Relaxed structures: P63/mmc InSe(0001) on R-3m Ba3Nb2O8(0001)

7 cells of InSe(0001) on 3 of Ba3Nb2O8(0001), with [1-540] along [10-10]; the film is strained by −2.3% and −2.3% in the plane and +1.6% along its normal. The learned potential PET-MAD placed the film on the substrate, for up to three pairs of terminations. DFT then relaxed up to 6 Å on each side of the interface, with the rest of the substrate held and the rest of the film rigid, and the same atoms of each slab alone.

The interface (27 Ba, 42 In, 18 Nb, 72 O and 42 Se atoms), relaxed in r2SCAN+rVV10:
201
Lattice="0 10.4028 0 -9.0091 -5.2014 0 0 0 60.48" pbc="T T F"
Ba -6.009 -0.001 7.529
Ba -0.003 -0.001 7.529
Ba -3.006 5.2 7.529
O -7.261 -2.261 8.13
O -3.414 0.047 8.107
O -7.341 2.223 8.12
O -1.335 2.223 8.12
O -4.258 2.94 8.13
O -6.417 5.249 8.107
O -0.411 5.249 8.107
O -4.338 7.424 8.12
O -1.255 8.142 8.13
Nb -3.003 1.732 8.741
Nb -6.006 6.933 8.741
Nb 0 6.933 8.741
O -5.997 -0.011 9.963
O -9.001 5.19 9.963
O -2.994 5.19 9.963
Ba -3.01 -1.724 10.179
Ba -6.013 3.478 10.179
Ba -0.007 3.478 10.179
O -9.002 1.703 10.587
O -2.996 1.703 10.587
O -5.999 6.904 10.587
Nb -6.006 0 11.81
Nb 0 0 11.81
Nb -3.003 5.202 11.81
O -7.514 -0.871 12.424
O -4.498 -0.871 12.424
O -1.508 -0.871 12.424
O -6.006 1.741 12.424
O 0 1.741 12.424
O -7.501 4.331 12.424
O -4.511 4.331 12.424
O -1.495 4.331 12.424
O -3.003 6.943 12.424
Ba -6.006 -3.468 13.121
Ba -3.003 1.734 13.121
Ba 0 6.935 13.121
Ba -3.003 -1.734 14.515
Ba -6.006 3.468 14.515
Ba 0 3.468 14.515
O -7.501 -4.331 15.212
O -6.006 -1.741 15.212
O -7.514 0.871 15.212
O -4.498 0.871 15.212
O -1.508 0.871 15.212
O -3.003 3.46 15.212
O -4.511 6.072 15.212
O -1.495 6.072 15.212
O 0 8.662 15.212
Nb -6.006 0 15.836
Nb 0 0 15.836
Nb -3.003 5.201 15.836
O -3.003 -1.734 17.076
O -6.006 3.468 17.076
O 0 3.468 17.076
Ba -6.006 -3.468 17.376
Ba -3.003 1.734 17.376
Ba 0 6.935 17.376
O -6.006 0 17.676
O 0 0 17.676
O -3.003 5.201 17.676
Nb -3.003 -1.734 18.916
Nb -6.006 3.468 18.916
Nb 0 3.468 18.916
O -7.501 -2.604 19.54
O -4.511 -2.604 19.54
O -3.003 0.007 19.54
O -7.514 2.597 19.54
O -4.498 2.597 19.54
O -1.508 2.597 19.54
O -6.006 5.209 19.54
O 0 5.209 19.54
O -1.495 7.798 19.54
Ba -6.006 0 20.237
Ba 0 0 20.237
Ba -3.003 5.201 20.237
Ba -6.006 -3.468 21.631
Ba -3.003 1.734 21.631
Ba 0 6.935 21.631
O -7.501 -0.863 22.328
O -4.511 -0.863 22.328
O -1.495 -0.863 22.328
O -6.006 1.726 22.328
O 0 1.726 22.328
O -7.514 4.338 22.328
O -4.498 4.338 22.328
O -1.508 4.338 22.328
O -3.003 6.928 22.328
Nb -9.007 -1.73 22.943
Nb -3.004 -1.732 22.934
Nb -6.011 3.471 22.94
O -8.569 1.602 24.163
O -2.695 1.723 24.237
O -5.821 6.99 24.214
Ba -6.119 -0.052 24.547
Ba -0.165 0.059 24.577
Ba -3.163 5.108 24.561
O -8.866 -1.696 24.786
O -2.878 -1.658 24.77
O -5.836 3.607 24.774
Nb -8.957 1.684 25.967
Nb -6.018 -3.457 26.053
Nb -3.022 1.701 26.068
O -1.653 6.326 26.42
O -4.771 1.296 26.493
O -7.712 -3.973 26.604
O -8.707 3.407 26.577
O -5.64 -1.78 26.714
O -2.632 3.38 26.733
O -1.862 0.486 26.829
O -7.755 0.595 26.834
O -4.759 5.793 26.764
Ba -6.082 3.473 27.186
Ba -0.03 3.493 27.218
Ba -2.972 8.496 27.173
Se -2.043 5.695 30.249
Se -5.91 6.441 30.235
Se -7.195 -0.247 30.255
Se -0.759 1.971 30.34
Se -4.612 2.722 30.338
Se -8.488 3.466 30.264
Se -3.346 -0.98 30.442
In -5.553 -1.76 31.625
In -6.79 1.973 31.61
In -0.321 4.234 31.618
In -4.19 4.992 31.595
In -8.018 5.677 31.604
In -1.586 7.882 31.633
In -2.893 1.275 31.67
In -5.488 -1.738 34.404
In -2.905 1.244 34.428
In -6.77 1.979 34.398
In -0.333 4.216 34.402
In -4.192 4.959 34.391
In -8.051 5.696 34.395
In -1.612 7.922 34.41
Se -3.335 -0.99 35.721
Se -7.196 -0.247 35.721
Se -0.761 1.982 35.721
Se -4.622 2.725 35.721
Se -8.483 3.468 35.721
Se -2.048 5.697 35.721
Se -5.909 6.44 35.721
Se -5.48 -1.725 38.883
Se -2.906 1.247 38.883
Se -6.767 1.99 38.883
Se -0.332 4.22 38.883
Se -4.193 4.963 38.883
Se -8.054 5.706 38.883
Se -1.619 7.935 38.883
In -3.335 -0.983 40.203
In -7.196 -0.24 40.203
In -0.761 1.989 40.203
In -4.622 2.732 40.203
In -8.483 3.475 40.203
In -2.048 5.705 40.203
In -5.909 6.448 40.203
In -3.333 -0.989 42.991
In -7.195 -0.246 42.991
In -0.759 1.983 42.991
In -4.621 2.726 42.991
In -8.482 3.469 42.991
In -2.046 5.698 42.991
In -5.908 6.441 42.991
Se -5.478 -1.732 44.309
Se -2.904 1.24 44.309
Se -6.765 1.983 44.309
Se -0.33 4.212 44.309
Se -4.191 4.955 44.309
Se -8.052 5.698 44.309
Se -1.617 7.927 44.309
Se -3.335 -0.985 47.47
Se -7.196 -0.242 47.47
Se -0.761 1.988 47.47
Se -4.622 2.731 47.47
Se -8.483 3.474 47.47
Se -2.048 5.703 47.47
Se -5.909 6.446 47.47
In -5.48 -1.728 48.789
In -2.906 1.245 48.789
In -6.767 1.988 48.789
In -0.332 4.217 48.789
In -4.193 4.96 48.789
In -8.054 5.703 48.789
In -1.619 7.932 48.789
In -5.479 -1.725 51.575
In -2.905 1.247 51.575
In -6.766 1.99 51.575
In -0.331 4.22 51.575
In -4.192 4.963 51.575
In -8.053 5.706 51.575
In -1.618 7.935 51.575
Se -3.334 -0.983 52.893
Se -7.195 -0.24 52.893
Se -0.76 1.989 52.893
Se -4.621 2.732 52.893
Se -8.482 3.475 52.893
Se -2.047 5.704 52.893
Se -5.908 6.447 52.893

The strained slab of P63/mmc InSe(0001) alone (42 In and 42 Se atoms), relaxed in r2SCAN+rVV10:
84
Lattice="0 10.4028 0 -9.0091 -5.2014 0 0 0 35.84" pbc="T T F"
Se -3.333 -0.986 6.624
Se -7.195 -0.241 6.625
Se -0.761 1.988 6.625
Se -4.621 2.732 6.623
Se -8.482 3.474 6.624
Se -2.047 5.705 6.626
Se -5.907 6.446 6.624
In -5.479 -1.727 7.943
In -2.907 1.245 7.942
In -6.766 1.989 7.943
In -0.332 4.218 7.944
In -4.192 4.96 7.943
In -8.053 5.704 7.943
In -1.62 7.935 7.944
In -5.48 -1.728 10.728
In -2.906 1.244 10.728
In -6.767 1.987 10.728
In -0.332 4.216 10.729
In -4.193 4.958 10.729
In -8.054 5.702 10.728
In -1.619 7.932 10.729
Se -3.335 -0.985 12.045
Se -7.196 -0.242 12.045
Se -0.761 1.987 12.045
Se -4.622 2.73 12.045
Se -8.483 3.473 12.045
Se -2.048 5.702 12.045
Se -5.909 6.445 12.045
Se -5.48 -1.72 15.207
Se -2.906 1.252 15.207
Se -6.767 1.995 15.207
Se -0.332 4.225 15.207
Se -4.193 4.968 15.207
Se -8.054 5.711 15.207
Se -1.619 7.94 15.207
In -3.335 -0.978 16.527
In -7.196 -0.235 16.527
In -0.761 1.995 16.527
In -4.622 2.737 16.527
In -8.483 3.481 16.527
In -2.048 5.71 16.527
In -5.909 6.453 16.527
In -3.334 -0.984 19.315
In -7.195 -0.241 19.315
In -0.76 1.988 19.315
In -4.621 2.731 19.315
In -8.482 3.474 19.315
In -2.047 5.703 19.315
In -5.908 6.446 19.315
Se -5.478 -1.727 20.633
Se -2.904 1.245 20.633
Se -6.765 1.988 20.633
Se -0.33 4.217 20.633
Se -4.191 4.96 20.633
Se -8.052 5.703 20.633
Se -1.617 7.933 20.633
Se -3.335 -0.98 23.794
Se -7.196 -0.237 23.794
Se -0.761 1.993 23.794
Se -4.622 2.736 23.794
Se -8.483 3.479 23.794
Se -2.048 5.708 23.794
Se -5.909 6.451 23.794
In -5.48 -1.722 25.113
In -2.906 1.25 25.113
In -6.767 1.993 25.113
In -0.332 4.222 25.113
In -4.193 4.965 25.113
In -8.054 5.708 25.113
In -1.619 7.937 25.113
In -5.479 -1.72 27.899
In -2.905 1.252 27.899
In -6.766 1.996 27.899
In -0.331 4.225 27.899
In -4.192 4.968 27.899
In -8.053 5.711 27.899
In -1.618 7.94 27.899
Se -3.334 -0.978 29.217
Se -7.195 -0.235 29.217
Se -0.76 1.994 29.217
Se -4.621 2.737 29.217
Se -8.482 3.48 29.217
Se -2.047 5.709 29.217
Se -5.908 6.452 29.217
